Relaxed structures: Fm-3m ScS(100) on Pm-3n Nb3Ge(100)

2 cells of ScS(100) on 1 of Nb3Ge(100), with [010] along [010]; the film is strained by −1.4% and −1.4% in the plane and +0.6% along its normal. The learned potential PET-MAD placed the film on the substrate, for up to three pairs of terminations. DFT then relaxed up to 6 Å on each side of the interface, with the rest of the substrate held and the rest of the film rigid, and the same atoms of each slab alone.

The interface (5 Ge, 15 Nb, 10 S and 10 Sc atoms), relaxed in r2SCAN+rVV10:
40
Lattice="5.1336 0 0 0 5.1336 0 0 0 38.4" pbc="T T F"
Nb 3.904 0.002 7.19
Ge 2.569 2.573 7.175
Nb 1.235 5.131 7.187
Nb 0.003 2.568 8.168
Nb 2.567 1.281 9.605
Nb 2.567 3.854 9.607
Ge 0 5.132 9.672
Nb 5.133 2.565 10.857
Nb 1.283 0 12.162
Nb 3.85 0 12.162
Ge 2.567 2.567 12.162
Nb 0 2.567 13.416
Ge 5.132 0.001 14.723
Nb 2.566 1.278 14.732
Nb 2.566 3.857 14.732
Nb 5.132 2.568 15.973
Nb 1.245 0.001 17.279
Nb 3.888 0.002 17.283
Ge 2.567 2.568 17.268
Nb 0 2.569 18.439
Sc 2.568 2.57 20.093
Sc 0 0.003 20.383
S 2.567 0.003 20.818
S 0 2.57 20.88
S 0.001 0.003 23.338
Sc 2.568 0.004 23.377
Sc 0.001 2.57 23.387
S 2.568 2.57 23.362
Sc 0.001 0.004 26.003
S 2.567 0.004 26.003
S 0.001 2.571 26.003
Sc 2.567 2.571 26.003
Sc 0 2.565 28.641
S 2.565 2.565 28.55
Sc 2.567 5.132 28.641
S 5.132 5.131 28.55
Sc 5.131 0 31.016
Sc 2.564 2.567 31.016
S 2.564 -0.001 31.345
S 5.131 2.566 31.345

The strained slab of Fm-3m ScS(100) alone (10 S and 10 Sc atoms), relaxed in r2SCAN+rVV10:
20
Lattice="5.1336 0 0 0 5.1336 0 0 0 24" pbc="T T F"
S 2.568 0.008 6.604
S 0.002 2.575 6.604
Sc 0.002 0.008 6.971
Sc 2.568 2.575 6.971
Sc 2.569 0.008 9.307
Sc 0.002 2.575 9.307
S 0.003 0.008 9.455
S 2.569 2.575 9.455
Sc 0.003 0.012 12.005
S 2.57 0.012 12.005
S 0.003 2.578 12.005
Sc 2.57 2.578 12.005
S 0.001 0.006 14.553
Sc 2.569 0.006 14.643
Sc 0.002 2.573 14.643
S 2.568 2.573 14.553
Sc 0 0.008 17.018
Sc 2.567 2.575 17.018
S 2.567 0.007 17.348
S 0 2.574 17.348

The interface (5 Ge, 15 Nb, 10 S and 10 Sc atoms), relaxed in r2SCAN+rVV10:
40
Lattice="5.1336 0 0 0 5.1336 0 0 0 38.4" pbc="T T F"
Nb 5.125 2.557 6.852
Nb 2.564 1.328 8.121
Nb 2.565 3.801 8.111
Ge 5.128 5.129 8.064
Nb 0.004 2.564 9.247
Nb 1.292 5.132 10.596
Nb 3.844 5.132 10.599
Ge 2.57 2.565 10.686
Nb 0.003 2.566 11.886
Ge 0 0 13.185
Nb 2.567 1.283 13.185
Nb 2.567 3.85 13.185
Nb 0.001 2.567 14.509
Nb 1.282 0 15.738
Nb 3.852 0 15.738
Ge 2.567 2.567 15.719
Nb 0 2.567 17.208
Ge 0 0.001 18.147
Nb 2.566 1.272 18.255
Nb 2.566 3.864 18.255
Sc 5.132 2.569 20.164
S 2.565 2.569 20.731
Sc 2.565 0.002 21.111
S 5.132 0.002 21.197
Sc 2.565 2.569 23.554
S 5.132 2.57 23.618
S 2.565 0.003 23.663
Sc 5.132 0.003 23.7
Sc 2.565 0.003 26.27
S 5.131 0.003 26.27
S 2.565 2.57 26.27
Sc 5.131 2.57 26.27
S 5.129 2.564 28.817
S 2.562 5.131 28.817
Sc 2.564 2.564 28.908
Sc 5.131 5.131 28.908
Sc 5.128 2.566 31.283
Sc 2.561 5.133 31.283
S 2.561 2.566 31.612
S 5.128 5.132 31.612
